Relaxed structures from a DFT study of one H2 molecule in amorphous SiOₓ with x = 1.5 (modelled as Si44O66)

They can include metastable forms, forms that only their symmetry keeps from distorting, and reference structures, such as a clean host or a free molecule. Many lattices were held, and may come from another functional. Learned potentials proposed many of the starting structures, and made any amorphous part.

A cell of the film with one added H2 (2 H, 66 O and 44 Si atoms), relaxed in r2SCAN+rVV10:
112
Lattice="12.0841 -0.2065 0.1246 -0.2069 12.0452 -0.0414 0.1246 -0.0413 11.9298" pbc="T T T"
Si 6.676 8.308 0.131
O 4.599 4.888 0.284
Si 9.582 11.236 0.473
Si 4.141 3.375 0.613
Si 3.231 8.5 0.712
O 10.582 3.895 0.896
Si 8.797 8.283 1.046
O 2.605 3.392 1.121
H 8.168 4.809 1.225
Si 0.724 7.144 1.183
O 9.37 9.801 1.182
O 1.157 5.592 1.261
O 9.769 0.36 1.597
O 1.951 8.099 1.635
H 7.624 5.078 1.66
O 5.117 2.906 1.823
Si 5.226 8.752 1.807
Si 1.687 4.31 2.095
O 11.535 7.201 2.246
Si 10.865 3.328 2.426
O 5.612 10.22 2.409
O 0.408 3.392 2.51
O 8.939 7.638 2.53
O 5.559 7.519 2.826
Si 10.014 1.213 2.942
Si 5.602 3.316 3.346
Si 10.281 7.111 3.285
O 3.592 11.705 3.306
O 5.867 4.952 3.492
Si 5.098 11.155 3.601
O 8.61 1.526 3.681
O 6.295 0.349 3.868
O 10.912 0.305 3.943
Si 5.244 6.4 3.933
Si 10.218 4.948 4.08
Si 2.627 4.958 4.1
O 3.63 6.274 4.081
Si 7.089 1.745 4.202
O 1.093 11.72 4.151
Si 2.779 0.228 4.479
O 2.765 1.839 4.461
O 10.663 8.076 4.526
Si 3.759 3.09 4.804
O 5.009 10.231 4.943
O 11.546 5.12 5.024
Si 11.739 11.764 4.983
O 9.011 4.556 5.141
O 5.876 6.92 5.313
Si 0.884 4.995 5.577
O 11.242 10.376 5.617
Si 10.748 8.868 5.927
O 3.13 11.799 5.902
O 0.073 0.981 6.101
O 0.801 3.518 6.248
Si 4.346 10.795 6.333
O 10.331 2.656 6.412
O 4.075 3.165 6.414
Si 7.18 2.223 6.532
Si 9.027 3.644 6.508
O 1.159 6.09 6.717
O 7.908 10.475 6.785
Si 11.816 2.207 6.871
Si 6.194 7.186 6.864
O 11.817 8.128 6.936
O 7.642 7.887 6.99
Si 8.735 9.087 7.115
O 5.514 11.657 7.065
O 2.375 8.358 7.155
O 7.914 0.981 7.363
Si 1.014 7.528 7.408
Si 5.12 2.854 7.635
O 6.298 5.747 7.573
O 5.023 8.045 7.598
Si 7.044 11.588 7.589
Si 3.739 9.053 7.686
O 9.225 4.527 7.865
O 11.953 2.066 8.467
O 4.442 1.79 8.68
Si 5.8 4.76 8.76
O 0.903 7.2 8.987
O 10.917 10.426 9.118
O 3.509 9.566 9.209
O 7.007 11.331 9.179
Si 9.607 9.39 9.257
Si 8.714 4.741 9.393
O 7.159 4.309 9.571
Si 0.451 1.672 9.73
O 4.771 5.582 9.725
O 8.835 6.33 9.688
O 2.061 1.931 9.859
Si 3.621 1.506 10.051
O 1.22 10.635 10.077
Si 0.005 6.716 10.24
Si 11.882 11.221 10.175
Si 9.972 7.336 10.299
Si 2.815 10.495 10.34
Si 7.841 10.478 10.27
O 3.695 -0.076 10.382
O 9.629 3.88 10.422
O 12.04 4.896 10.658
O 6.779 9.404 10.873
O 11.751 2.307 11.013
Si 11.032 3.742 11.232
Si 4.868 6.129 11.248
O 4.319 2.358 11.252
O 6.329 6.817 11.444
O 8.453 11.485 11.399
O 3.71 7.21 11.609
O 0.615 7.45 11.554
O 11.129 11.146 11.625
O 3.048 9.79 11.769
O 9.813 7.362 11.939

A cell of the film with one added H2 (2 H, 66 O and 44 Si atoms), relaxed in r2SCAN+rVV10:
112
Lattice="12.0841 -0.2065 0.1246 -0.2069 12.0452 -0.0414 0.1246 -0.0413 11.9298" pbc="T T T"
Si 6.681 8.312 0.13
O 4.593 4.891 0.279
Si 9.581 11.232 0.483
Si 4.147 3.376 0.615
Si 3.236 8.512 0.716
O 10.568 3.908 0.9
H 1.491 0.2 1.082
H 1.531 0.946 1.05
O 2.612 3.391 1.13
Si 8.799 8.289 1.052
Si 0.733 7.15 1.182
O 9.367 9.807 1.215
O 1.173 5.599 1.258
O 9.784 0.37 1.593
O 1.955 8.11 1.637
O 5.133 2.913 1.819
Si 5.234 8.763 1.807
Si 1.693 4.316 2.096
O 11.543 7.2 2.247
Si 10.865 3.335 2.425
O 5.627 10.225 2.418
O 0.41 3.4 2.499
O 8.941 7.613 2.521
O 5.569 7.525 2.82
Si 10.023 1.217 2.942
Si 5.618 3.324 3.342
Si 10.288 7.111 3.285
O 3.598 11.698 3.309
O 5.892 4.958 3.481
Si 5.105 11.158 3.61
O 8.617 1.517 3.684
O 10.926 0.31 3.941
O 6.294 0.358 3.877
Si 5.26 6.401 3.923
Si 2.638 4.959 4.1
Si 10.23 4.952 4.086
O 3.647 6.271 4.069
Si 7.099 1.749 4.207
O 1.101 11.722 4.158
O 2.779 1.842 4.449
Si 2.787 0.231 4.479
O 10.66 8.092 4.516
Si 3.773 3.092 4.799
O 11.562 5.12 5.024
O 5.018 10.237 4.954
Si 11.747 11.771 4.987
O 9.023 4.562 5.145
O 5.885 6.925 5.306
Si 0.898 4.997 5.581
O 11.246 10.384 5.621
Si 10.748 8.875 5.923
O 3.138 11.81 5.905
O 0.079 0.989 6.103
O 0.811 3.523 6.259
Si 4.351 10.805 6.34
O 10.34 2.665 6.423
O 4.083 3.166 6.409
Si 7.187 2.232 6.537
Si 9.035 3.653 6.514
O 1.172 6.097 6.717
O 7.909 10.485 6.785
Si 11.824 2.213 6.881
Si 6.195 7.194 6.857
O 11.816 8.127 6.929
O 7.642 7.897 6.989
Si 8.736 9.096 7.112
O 5.518 11.668 7.074
O 2.372 8.373 7.154
O 7.92 0.99 7.368
Si 1.015 7.535 7.406
Si 5.123 2.862 7.636
O 6.3 5.756 7.568
O 5.021 8.051 7.588
Si 7.048 11.598 7.594
Si 3.739 9.06 7.688
O 9.229 4.543 7.867
O 11.96 2.066 8.476
O 4.441 1.803 8.683
Si 5.8 4.772 8.757
O 0.903 7.205 8.985
O 10.926 10.434 9.109
O 3.511 9.56 9.214
O 7.014 11.339 9.184
Si 9.616 9.4 9.251
Si 8.715 4.751 9.395
O 7.16 4.319 9.568
Si 0.451 1.676 9.744
O 4.777 5.599 9.725
O 8.836 6.339 9.696
O 2.062 1.931 9.87
Si 3.623 1.509 10.053
O 1.224 10.644 10.08
Si 0.007 6.723 10.241
Si 11.883 11.223 10.179
Si 9.977 7.348 10.296
Si 2.819 10.5 10.34
Si 7.848 10.479 10.269
O 3.706 -0.075 10.37
O 9.628 3.883 10.418
O 12.036 4.904 10.664
O 6.788 9.391 10.858
O 11.751 2.317 11.023
Si 11.026 3.75 11.237
O 4.322 2.355 11.258
Si 4.872 6.136 11.252
O 8.446 11.474 11.415
O 6.337 6.812 11.462
O 3.719 7.222 11.614
O 0.623 7.456 11.553
O 11.118 11.121 11.621
O 3.05 9.801 11.773
O 9.821 7.387 11.936

A cell of the film with one added H2 (2 H, 66 O and 44 Si atoms), relaxed in r2SCAN+rVV10:
112
Lattice="12.0841 -0.2065 0.1246 -0.2069 12.0452 -0.0414 0.1246 -0.0413 11.9298" pbc="T T T"
Si 6.669 8.297 0.141
O 4.547 4.9 0.298
Si 9.576 11.222 0.48
Si 4.131 3.372 0.616
Si 3.224 8.505 0.715
O 10.546 3.891 0.907
O 2.599 3.347 1.138
Si 8.79 8.279 1.058
O 1.177 5.57 1.234
Si 0.724 7.117 1.169
O 9.358 9.797 1.211
O 9.766 0.36 1.59
O 1.938 8.088 1.619
O 5.131 2.913 1.812
Si 5.219 8.753 1.814
Si 1.68 4.289 2.088
O 11.539 7.153 2.244
Si 10.845 3.323 2.433
O 5.608 10.223 2.41
O 0.389 3.389 2.504
O 8.942 7.609 2.529
O 5.56 7.531 2.842
Si 10.002 1.204 2.943
Si 5.609 3.321 3.338
Si 10.287 7.096 3.288
O 3.58 11.691 3.307
O 5.883 4.955 3.482
Si 5.087 11.15 3.606
O 8.597 1.505 3.684
O 10.898 0.296 3.946
O 6.272 0.352 3.878
Si 5.242 6.394 3.929
Si 2.621 4.945 4.087
Si 10.212 4.94 4.097
O 3.627 6.26 4.055
O 1.082 11.735 4.144
Si 7.08 1.741 4.208
H 1.8 9.125 4.165
Si 2.773 0.224 4.481
O 2.774 1.833 4.462
O 10.68 8.082 4.511
H 2.22 8.696 4.608
Si 3.766 3.088 4.795
O 5.003 10.224 4.947
O 11.543 5.102 5.037
Si 11.732 11.768 4.986
O 9.003 4.554 5.156
O 5.847 6.903 5.326
Si 0.889 4.985 5.575
O 11.249 10.376 5.623
Si 10.757 8.864 5.92
O 3.119 11.789 5.904
O 0.064 0.986 6.102
O 0.801 3.52 6.273
Si 4.338 10.787 6.336
O 10.327 2.66 6.428
O 4.079 3.174 6.404
Si 7.172 2.216 6.54
Si 9.018 3.641 6.523
O 1.19 6.101 6.688
O 7.905 10.465 6.781
Si 11.811 2.208 6.885
Si 6.192 7.183 6.869
O 11.824 8.122 6.931
O 7.647 7.875 6.969
Si 8.737 9.078 7.102
O 5.509 11.651 7.065
O 2.38 8.352 7.208
O 7.907 0.971 7.365
Si 1.015 7.518 7.41
Si 5.109 2.854 7.635
O 6.299 5.75 7.589
O 5.037 8.054 7.613
Si 7.039 11.576 7.588
Si 3.748 9.055 7.711
O 9.208 4.527 7.879
O 11.942 2.054 8.48
O 4.412 1.793 8.673
Si 5.786 4.758 8.766
O 0.874 7.155 8.978
O 10.92 10.41 9.12
Si 9.607 9.376 9.248
O 3.532 9.58 9.23
O 7.003 11.312 9.178
Si 8.692 4.731 9.407
O 7.138 4.295 9.581
Si 0.434 1.662 9.747
O 4.761 5.58 9.734
O 8.809 6.319 9.71
O 2.042 1.932 9.88
Si 3.606 1.515 10.055
O 1.223 10.632 10.078
Si 11.878 11.206 10.182
Si 9.957 7.325 10.3
Si 7.841 10.457 10.265
O 3.688 -0.064 10.395
O 9.602 3.86 10.429
Si 12.065 6.481 10.362
Si 2.817 10.504 10.353
O 12.013 4.87 10.665
O 6.783 9.376 10.867
O 11.721 2.288 11.03
O 4.319 2.373 11.242
Si 11.001 3.723 11.245
Si 4.852 6.131 11.256
O 8.449 11.459 11.4
O 6.322 6.796 11.473
O 0.602 7.427 11.544
O 3.708 7.231 11.596
O 11.123 11.116 11.631
O 3.043 9.806 11.786
O 9.808 7.375 11.939

A cell of the film with one added H2 (2 H, 66 O and 44 Si atoms), relaxed in r2SCAN+rVV10:
112
Lattice="12.0841 -0.2065 0.1246 -0.2069 12.0452 -0.0414 0.1246 -0.0413 11.9298" pbc="T T T"
Si 6.674 8.309 0.138
O 4.577 4.896 0.292
Si 9.591 11.224 0.488
Si 4.136 3.376 0.616
Si 3.23 8.509 0.715
O 10.554 3.906 0.897
Si 8.799 8.268 1.043
O 2.601 3.378 1.129
Si 0.725 7.142 1.181
O 9.399 9.776 1.18
O 1.164 5.59 1.253
O 9.771 0.332 1.628
O 1.949 8.1 1.633
O 5.124 2.911 1.818
Si 5.226 8.761 1.813
Si 1.679 4.304 2.091
O 11.538 7.193 2.25
Si 10.849 3.33 2.42
O 5.612 10.231 2.409
O 0.393 3.392 2.494
O 8.938 7.615 2.523
O 5.559 7.538 2.841
Si 10.011 1.214 2.954
Si 5.607 3.327 3.341
Si 10.283 7.107 3.288
O 3.583 11.687 3.315
O 5.879 4.961 3.474
Si 5.096 11.159 3.607
O 8.606 1.52 3.695
H 8.584 10.198 3.691
O 6.274 0.368 3.867
Si 5.242 6.4 3.926
O 10.933 0.346 3.966
Si 10.217 4.946 4.083
Si 2.622 4.953 4.094
O 3.627 6.267 4.055
Si 7.085 1.752 4.208
O 1.093 11.717 4.177
H 8.314 10.553 4.289
Si 2.781 0.225 4.49
O 2.774 1.835 4.458
O 10.659 8.082 4.524
Si 3.763 3.092 4.799
O 11.547 5.111 5.023
O 5.026 10.24 4.953
Si 11.741 11.775 5.005
O 9.01 4.554 5.141
O 5.851 6.903 5.323
Si 0.886 4.995 5.578
O 11.223 10.387 5.623
Si 10.738 8.874 5.927
O 3.141 11.805 5.912
O 0.081 0.979 6.134
O 0.801 3.522 6.259
Si 4.355 10.798 6.342
O 10.331 2.653 6.414
O 4.076 3.172 6.409
Si 7.175 2.227 6.538
Si 9.026 3.641 6.508
O 1.159 6.101 6.708
O 7.911 10.485 6.81
Si 11.815 2.213 6.885
Si 6.184 7.186 6.866
O 11.81 8.135 6.936
O 7.628 7.898 6.978
Si 8.73 9.087 7.121
O 5.516 11.658 7.087
O 2.367 8.371 7.159
O 7.911 0.99 7.374
Si 1.008 7.535 7.407
Si 5.114 2.86 7.635
O 6.305 5.753 7.585
O 5.013 8.041 7.605
Si 7.045 11.598 7.611
Si 3.735 9.056 7.692
O 9.224 4.526 7.862
O 11.943 2.086 8.483
O 4.431 1.797 8.678
Si 5.797 4.762 8.763
O 0.895 7.197 8.984
O 10.911 10.426 9.129
O 3.508 9.571 9.213
O 7.013 11.348 9.203
Si 9.602 9.388 9.265
Si 8.709 4.737 9.389
O 7.155 4.301 9.57
Si 0.443 1.68 9.741
O 4.774 5.586 9.733
O 8.826 6.328 9.678
O 2.054 1.936 9.867
Si 3.615 1.513 10.053
O 1.218 10.643 10.076
Si -0.001 6.715 10.239
Si 11.879 11.226 10.178
Si 9.965 7.327 10.296
Si 2.812 10.502 10.342
Si 7.841 10.476 10.283
O 3.693 -0.069 10.383
O 9.624 3.877 10.414
O 12.032 4.896 10.664
O 6.774 9.398 10.873
O 11.744 2.31 11.031
O 4.318 2.366 11.25
Si 11.02 3.744 11.237
Si 4.864 6.134 11.256
O 8.453 11.468 11.425
O 6.33 6.81 11.465
O 3.713 7.224 11.606
O 0.609 7.451 11.553
O 11.134 11.157 11.633
O 3.043 9.8 11.773
O 9.8 7.333 11.936

A cell of the film with one added H2 (2 H, 66 O and 44 Si atoms), relaxed in r2SCAN+rVV10:
112
Lattice="12.0841 -0.2065 0.1246 -0.2069 12.0452 -0.0414 0.1246 -0.0413 11.9298" pbc="T T T"
Si 6.646 8.295 0.154
O 4.52 4.887 0.315
Si 9.51 11.252 0.49
Si 4.11 3.361 0.647
Si 3.202 8.504 0.739
O 10.537 3.918 0.918
Si 8.766 8.294 1.068
O 2.581 3.338 1.179
O 1.168 5.565 1.242
Si 0.714 7.114 1.195
O 9.305 9.824 1.22
O 9.701 0.383 1.607
O 1.934 8.072 1.663
O 5.115 2.914 1.843
Si 5.2 8.767 1.829
Si 1.66 4.293 2.115
H 11.73 9.928 2.123
H 0.315 10.421 2.153
O 11.522 7.132 2.265
Si 10.821 3.339 2.444
O 5.581 10.238 2.428
O 0.364 3.403 2.531
O 8.928 7.628 2.538
O 5.543 7.543 2.856
Si 9.974 1.222 2.956
Si 10.264 7.099 3.302
O 3.561 11.718 3.332
Si 5.586 3.332 3.369
O 5.858 4.967 3.502
Si 5.065 11.165 3.627
O 8.583 1.526 3.724
O 10.89 0.315 3.942
O 6.261 0.358 3.904
Si 5.221 6.409 3.946
Si 10.18 4.948 4.112
Si 2.599 4.967 4.115
O 3.606 6.28 4.073
Si 7.061 1.752 4.24
O 1.068 11.746 4.185
Si 2.755 0.249 4.509
O 2.747 1.858 4.486
O 10.657 8.086 4.523
Si 3.742 3.109 4.828
O 11.514 5.116 5.047
O 4.968 10.234 4.964
Si 11.704 11.779 4.997
O 8.973 4.564 5.173
O 5.83 6.92 5.341
Si 0.857 5.001 5.595
O 11.208 10.387 5.624
Si 10.721 8.875 5.928
O 3.102 11.814 5.931
O 12.105 0.786 6.245
O 0.775 3.524 6.269
O 4.054 3.182 6.438
Si 4.314 10.805 6.356
O 10.299 2.677 6.454
Si 8.993 3.659 6.545
Si 7.151 2.229 6.571
O 1.13 6.1 6.732
O 7.881 10.487 6.789
Si 11.785 2.22 6.898
Si 6.157 7.197 6.887
O 11.787 8.139 6.944
O 7.606 7.9 7.002
Si 8.705 9.095 7.117
O 5.488 11.672 7.071
O 2.343 8.371 7.169
O 7.886 0.987 7.403
Si 0.983 7.539 7.421
O 6.266 5.763 7.605
O 4.99 8.06 7.624
Si 7.014 11.59 7.603
Si 5.09 2.863 7.665
Si 3.703 9.065 7.714
O 9.188 4.557 7.892
O 11.934 2.078 8.493
O 4.405 1.798 8.706
Si 5.767 4.771 8.787
O 0.871 7.211 9
O 10.889 10.443 9.12
O 3.457 9.569 9.237
O 6.954 11.306 9.188
Si 9.582 9.405 9.258
Si 8.68 4.759 9.423
O 7.126 4.322 9.6
O 8.801 6.346 9.729
Si 0.418 1.684 9.761
O 4.74 5.588 9.757
O 2.029 1.938 9.896
Si 3.588 1.509 10.079
O 1.172 10.647 10.122
Si 11.836 11.235 10.196
Si 9.948 7.358 10.313
Si 7.799 10.462 10.277
O 3.657 -0.076 10.404
O 9.592 3.886 10.441
Si 12.061 6.52 10.38
Si 2.769 10.499 10.372
O 11.999 4.907 10.673
O 6.757 9.357 10.865
O 11.716 2.321 11.042
O 4.295 2.352 11.282
Si 10.993 3.755 11.256
Si 4.829 6.125 11.284
O 8.373 11.475 11.42
O 6.299 6.786 11.508
O 3.688 7.227 11.625
O 0.598 7.447 11.573
O 11.047 11.161 11.626
O 3.004 9.796 11.802
O 9.804 7.41 11.953

A cell of the film with one added H2 (2 H, 66 O and 44 Si atoms), relaxed in r2SCAN+rVV10:
112
Lattice="12.0841 -0.2065 0.1246 -0.2069 12.0452 -0.0414 0.1246 -0.0413 11.9298" pbc="T T T"
Si 6.714 8.292 0.126
O 4.593 4.885 0.285
Si 9.599 11.228 0.472
Si 4.171 3.361 0.612
Si 3.269 8.507 0.706
O 10.598 3.914 0.882
Si 8.837 8.275 1.033
O 2.639 3.35 1.134
O 1.222 5.578 1.225
Si 0.772 7.128 1.162
O 9.41 9.793 1.191
O 9.776 0.357 1.59
O 1.988 8.094 1.621
O 5.17 2.905 1.81
Si 5.266 8.762 1.799
Si 1.72 4.295 2.08
O 11.583 7.166 2.233
Si 10.884 3.332 2.406
O 5.651 10.235 2.392
O 0.427 3.397 2.488
O 8.983 7.607 2.505
O 5.607 7.543 2.831
Si 10.042 1.215 2.928
Si 5.65 3.326 3.332
Si 10.327 7.098 3.271
O 3.63 11.705 3.295
O 5.92 4.962 3.461
Si 5.137 11.162 3.591
O 8.651 1.521 3.695
H 8.588 10.188 3.67
O 10.97 0.325 3.916
O 6.323 0.363 3.862
Si 5.282 6.401 3.911
O 3.667 6.271 4.031
Si 10.251 4.942 4.074
Si 2.662 4.956 4.079
O 1.135 11.726 4.142
Si 7.128 1.751 4.205
H 8.283 10.495 4.277
O 2.811 1.844 4.447
Si 2.82 0.234 4.468
O 10.706 8.082 4.498
Si 3.804 3.098 4.789
O 5.052 10.238 4.933
O 11.584 5.105 5.01
Si 11.779 11.775 4.966
O 9.044 4.555 5.134
O 5.886 6.9 5.312
Si 0.924 4.995 5.564
O 11.272 10.385 5.591
Si 10.779 8.876 5.9
O 3.169 11.805 5.891
O 0.107 0.986 6.089
O 0.842 3.523 6.247
Si 4.384 10.801 6.322
O 10.368 2.662 6.412
O 4.114 3.178 6.399
Si 7.213 2.229 6.536
Si 9.063 3.647 6.504
O 1.196 6.102 6.693
O 7.947 10.494 6.786
Si 11.854 2.211 6.866
Si 6.221 7.193 6.854
O 11.845 8.136 6.915
O 7.665 7.905 6.956
O 2.402 8.373 7.136
Si 8.767 9.096 7.092
O 5.549 11.665 7.058
O 7.941 0.993 7.382
Si 1.044 7.538 7.387
Si 5.151 2.866 7.627
O 6.343 5.765 7.582
O 5.05 8.051 7.588
Si 7.073 11.597 7.594
Si 3.767 9.06 7.676
O 9.257 4.54 7.855
O 11.991 2.065 8.461
O 4.468 1.802 8.669
Si 5.834 4.768 8.755
O 0.933 7.204 8.965
O 10.95 10.433 9.105
Si 9.643 9.393 9.235
O 3.53 9.568 9.198
O 7.025 11.32 9.18
Si 8.744 4.746 9.383
O 7.191 4.307 9.563
Si 0.481 1.676 9.73
O 4.809 5.585 9.728
O 8.862 6.334 9.682
O 2.091 1.935 9.861
Si 3.652 1.51 10.042
O 1.245 10.64 10.082
Si 0.039 6.717 10.22
Si 11.908 11.226 10.171
Si 10.008 7.34 10.277
Si 2.842 10.498 10.333
Si 7.868 10.457 10.257
O 3.726 -0.075 10.364
O 9.658 3.879 10.404
O 12.068 4.897 10.64
O 6.817 9.358 10.839
O 11.779 2.313 11.011
O 4.357 2.353 11.245
Si 11.057 3.748 11.221
Si 4.897 6.123 11.254
O 8.46 11.452 11.406
O 6.367 6.785 11.477
O 0.655 7.443 11.536
O 3.754 7.223 11.599
O 11.142 11.148 11.615
O 3.084 9.797 11.763
O 9.857 7.374 11.917

A cell of the film (66 O and 44 Si atoms), relaxed in r2SCAN+rVV10:
110
Lattice="12.1691 0.0529 -0.1121 0.053 12.0625 -0.1557 -0.1116 -0.1557 11.8774" pbc="T T T"
Si 7.681 4.591 -0.108
O 2.255 6.076 0.051
O 0.728 0.678 0.164
O 2.823 11.139 0.298
O 3.131 1.648 0.668
O 5.547 7.325 0.726
Si 1.856 7.526 0.671
O 0.245 7.713 0.753
O 8.7 10.951 0.802
Si 2.108 0.457 1.016
Si 11.28 6.626 0.976
O 6.871 0.921 1.216
O 7.683 4.865 1.485
O 12.112 5.347 1.576
Si 7.876 11.908 1.806
O 10.183 7.132 2.054
O 2.465 7.657 2.172
Si 5.483 7.048 2.341
O 1.846 0.414 2.619
O 6.928 10.904 2.639
O 8.91 0.665 2.825
O 2.415 5.115 2.845
Si 7.283 5.617 2.883
Si 3.298 6.507 3
O 5.697 8.53 3.05
O 8.316 8.651 3.01
Si 0.779 5.11 3.064
Si 9.071 7.212 3.253
O 10.871 2.427 3.426
Si 6.977 9.474 3.394
O 0.5 6.466 3.929
Si 9.853 1.266 3.971
O 6.822 4.451 3.961
Si 12.084 3.336 4.067
Si 1.736 0.83 4.205
O 1.255 2.384 4.34
O 10.762 0.062 4.59
O 3.423 6.819 4.59
O 3.188 0.756 4.928
O 5.05 2.63 4.968
O 7.028 9.835 4.964
O 8.859 1.902 5.071
Si 6.018 3.912 5.272
Si 0.26 7.207 5.345
O 0.798 8.752 5.257
Si 10.1 7.168 5.37
Si 0.056 11.954 5.384
O 5.618 0.046 5.496
O 11.569 3.866 5.513
Si 4.542 1.244 5.664
O 5.135 5.153 5.838
O 9.67 5.68 5.945
Si 4.219 6.498 5.98
Si 6.371 10.821 6.081
O 5.181 7.772 6.302
O 9.49 8.357 6.321
O 7.078 3.364 6.371
Si 0.584 9.934 6.363
Si 8.397 2.436 6.523
O 1.114 6.452 6.501
Si 10.545 4.487 6.604
O 11.958 0.93 6.741
O 9.557 3.348 7.162
Si 5.156 9.153 7.239
O 1.977 10.246 7.155
O 4.365 1.431 7.28
O 11.668 9.462 7.359
O 9.39 10.779 7.395
O 8.17 1.179 7.503
Si 2.425 6.514 7.481
Si 10.06 9.296 7.534
Si 7.987 11.637 7.567
O 11.394 5.072 7.835
O 3.09 3.53 8.138
Si 3.004 9.445 8.145
O 1.977 1.111 8.231
Si 0.372 1.2 8.326
O 2.406 7.929 8.319
Si 3.334 1.955 8.414
O 12.073 2.709 8.697
Si 2.326 4.756 8.967
Si 0.062 4.239 9.105
O 7.762 8.037 9.124
Si 6.262 8.665 9.223
O 12.015 0.219 9.326
Si 9.344 8.234 9.477
O 3.027 10.138 9.626
O 9.987 6.786 9.78
Si 7.382 11.353 9.81
O 3.806 1.764 9.952
O 5.345 7.588 10.017
O 6.346 10.08 10.039
O 11.52 4.691 10.385
O 6.567 0.631 10.47
Si 12.052 11.713 10.678
O 9.497 9.141 10.83
O 0.635 10.221 10.762
Si 10.309 5.646 10.901
Si 3.317 5.199 11.036
O 6.514 5.39 10.998
Si 2.218 9.949 11.022
O 9.018 4.705 11.136
O 10.522 11.571 11.122
Si 5.278 6.441 11.157
Si 9.157 10.705 11.174
Si 4.063 2.186 11.517
O 7.218 2.886 11.549
O 2.412 8.453 11.564
O 3.804 3.781 11.708
Si 6.297 1.575 11.762

A cell of the film with one added H2 (2 H, 66 O and 44 Si atoms), relaxed in r2SCAN+rVV10:
112
Lattice="12.1691 0.0529 -0.1121 0.053 12.0625 -0.1557 -0.1116 -0.1557 11.8774" pbc="T T T"
Si 7.683 4.592 -0.108
O 2.26 6.074 0.058
O 0.728 0.683 0.168
O 2.821 11.138 0.301
O 3.135 1.647 0.667
O 5.546 7.323 0.723
Si 1.858 7.524 0.673
O 0.246 7.707 0.753
O 8.696 10.951 0.796
Si 2.11 0.458 1.019
Si 11.279 6.62 0.977
O 6.876 0.926 1.221
O 7.686 4.867 1.485
O 12.113 5.344 1.579
H 11.799 10.003 1.83
Si 7.882 11.909 1.805
O 10.185 7.131 2.054
H 11.558 10.64 2.136
O 2.463 7.661 2.175
Si 5.484 7.051 2.339
O 1.853 0.419 2.622
O 6.937 10.909 2.645
O 8.926 0.662 2.817
O 2.416 5.12 2.849
Si 7.283 5.619 2.882
Si 3.299 6.512 3.002
O 5.701 8.535 3.042
O 8.32 8.654 3.013
Si 0.781 5.113 3.068
Si 9.072 7.213 3.254
O 10.877 2.431 3.421
Si 6.98 9.476 3.394
O 0.497 6.471 3.927
Si 9.856 1.273 3.968
O 6.818 4.454 3.958
Si 12.089 3.337 4.068
Si 1.738 0.832 4.207
O 1.26 2.386 4.34
O 10.76 0.074 4.601
O 3.427 6.829 4.592
O 3.187 0.755 4.935
O 5.049 2.63 4.965
O 7.021 9.831 4.965
O 8.853 1.915 5.057
Si 6.014 3.914 5.27
Si 0.259 7.209 5.344
O 0.797 8.753 5.255
Si 10.099 7.165 5.371
Si 0.058 11.958 5.387
O 5.617 0.046 5.495
O 11.572 3.857 5.517
Si 4.543 1.245 5.665
O 5.131 5.153 5.837
O 9.673 5.673 5.939
Si 4.218 6.5 5.982
Si 6.365 10.819 6.08
O 5.181 7.771 6.311
O 9.484 8.348 6.325
O 7.075 3.366 6.368
Si 0.582 9.935 6.361
Si 8.394 2.436 6.515
O 1.111 6.451 6.499
Si 10.545 4.481 6.603
O 11.967 0.931 6.747
O 9.555 3.343 7.16
Si 5.153 9.153 7.244
O 1.973 10.245 7.156
O 4.372 1.436 7.281
O 11.664 9.461 7.354
O 9.383 10.774 7.39
O 8.167 1.174 7.489
Si 2.421 6.513 7.481
Si 10.057 9.293 7.532
Si 7.982 11.635 7.563
O 11.391 5.065 7.837
O 3.095 3.531 8.142
Si 2.998 9.444 8.148
O 1.984 1.113 8.236
Si 0.379 1.198 8.333
O 2.401 7.928 8.32
Si 3.341 1.957 8.417
O 12.073 2.704 8.709
Si 2.325 4.756 8.968
Si 0.062 4.235 9.107
O 7.763 8.043 9.134
Si 6.262 8.669 9.227
O 12.028 0.211 9.33
Si 9.347 8.238 9.48
O 3.014 10.137 9.629
O 9.987 6.787 9.784
Si 7.383 11.354 9.809
O 3.816 1.764 9.953
O 5.345 7.588 10.016
O 6.344 10.084 10.043
O 11.523 4.695 10.386
O 6.573 0.632 10.474
Si 12.052 11.716 10.686
O 9.511 9.148 10.829
O 0.626 10.219 10.779
Si 10.31 5.646 10.901
Si 3.318 5.198 11.036
O 6.517 5.39 10.996
Si 2.211 9.949 11.028
O 9.02 4.703 11.134
O 10.517 11.588 11.12
Si 5.279 6.439 11.155
Si 9.16 10.71 11.171
Si 4.068 2.185 11.519
O 7.222 2.886 11.55
O 2.41 8.453 11.567
O 3.805 3.78 11.708
Si 6.301 1.576 11.766
